Relaxed crystal structures

CuHgAlTe3 (C222), relaxed in r2SCAN+rVV10:
{"group": "C222", "cell": {"a": 18.687, "b": 6.13, "c": 6.159}, "sites": [["Hg", "2a", 0, 0, 0], ["Hg", "2c", 0.5, 0, 0.5], ["Cu", "4e", 0.3263, 0, 0], ["Al", "4f", 0.1704, 0, 0.5], ["Te", "8l", 0.0955, 0.2559, 0.2422], ["Te", "4k", 0.25, 0.25, 0.7569]]}

HgAlSiAs3 (C222), relaxed in r2SCAN+rVV10:
{"group": "C222", "cell": {"a": 16.759, "b": 5.709, "c": 5.872}, "sites": [["Al", "2a", 0, 0, 0], ["Al", "2c", 0.5, 0, 0.5], ["Hg", "4e", 0.3316, 0, 0], ["Si", "4f", 0.1653, 0, 0.5], ["As", "8l", 0.0823, 0.2337, 0.2592], ["As", "4k", 0.25, 0.25, 0.7154]]}

HgBe2Te3 (Pmn21), relaxed in r2SCAN+rVV10:
{"group": "Pmn2_1", "cell": {"a": 4.15, "b": 12.739, "c": 5.892}, "sites": [["Hg", "2a", 0, 0.0989, 0], ["Be", "2a", 0, 0.7294, 0.0077], ["Be", "2a", 0, 0.4263, 0.0016], ["Te", "2a", 0, 0.8966, 0.8147], ["Te", "2a", 0, 0.2788, 0.7365], ["Te", "2a", 0, 0.5796, 0.7421]]}

HgZnBeTe3 (Pmn21), relaxed in r2SCAN+rVV10:
{"group": "Pmn2_1", "cell": {"a": 4.266, "b": 12.899, "c": 6.098}, "sites": [["Hg", "2a", 0, 0.0954, 0], ["Be", "2a", 0, 0.7401, 0.0031], ["Zn", "2a", 0, 0.4192, 0.0029], ["Te", "2a", 0, 0.9, 0.796], ["Te", "2a", 0, 0.2654, 0.7181], ["Te", "2a", 0, 0.5893, 0.7588]]}

HgBe2Te3 (Imm2), relaxed in r2SCAN+rVV10:
{"group": "Imm2", "cell": {"a": 4.143, "b": 38.002, "c": 5.933}, "sites": [["Hg", "2a", 0, 0, 0], ["Hg", "4d", 0, 0.2193, -0.0092], ["Be", "4d", 0.5, 0.0572, 0.5053], ["Be", "4d", 0, 0.109, 0.0033], ["Be", "4d", 0.5, 0.1584, 0.5058], ["Te", "2b", 0.5, 0, 0.3161], ["Te", "4d", 0, 0.0602, 0.7355], ["Te", "4d", 0.5, 0.1079, 0.2393], ["Te", "4d", 0, 0.1579, 0.7356], ["Te", "4d", 0.5, 0.2139, 0.3045]]}

HgBe2Te3 (Pmn21), relaxed in r2SCAN+rVV10:
{"group": "Pmn2_1", "cell": {"a": 4.143, "b": 25.238, "c": 5.941}, "sites": [["Hg", "2a", 0, 0.053, 0.0053], ["Hg", "2a", 0, 0.7034, 0], ["Be", "2a", 0, 0.8659, 0.0104], ["Be", "2a", 0, 0.2137, 0.0098], ["Be", "2a", 0, 0.3839, 0.0087], ["Be", "2a", 0, 0.5369, 0.0028], ["Te", "2a", 0, 0.9502, 0.8188], ["Te", "2a", 0, 0.142, 0.7329], ["Te", "2a", 0, 0.7943, 0.7337], ["Te", "2a", 0, 0.2987, 0.8176], ["Te", "2a", 0, 0.6114, 0.7393], ["Te", "2a", 0, 0.4596, 0.7438]]}
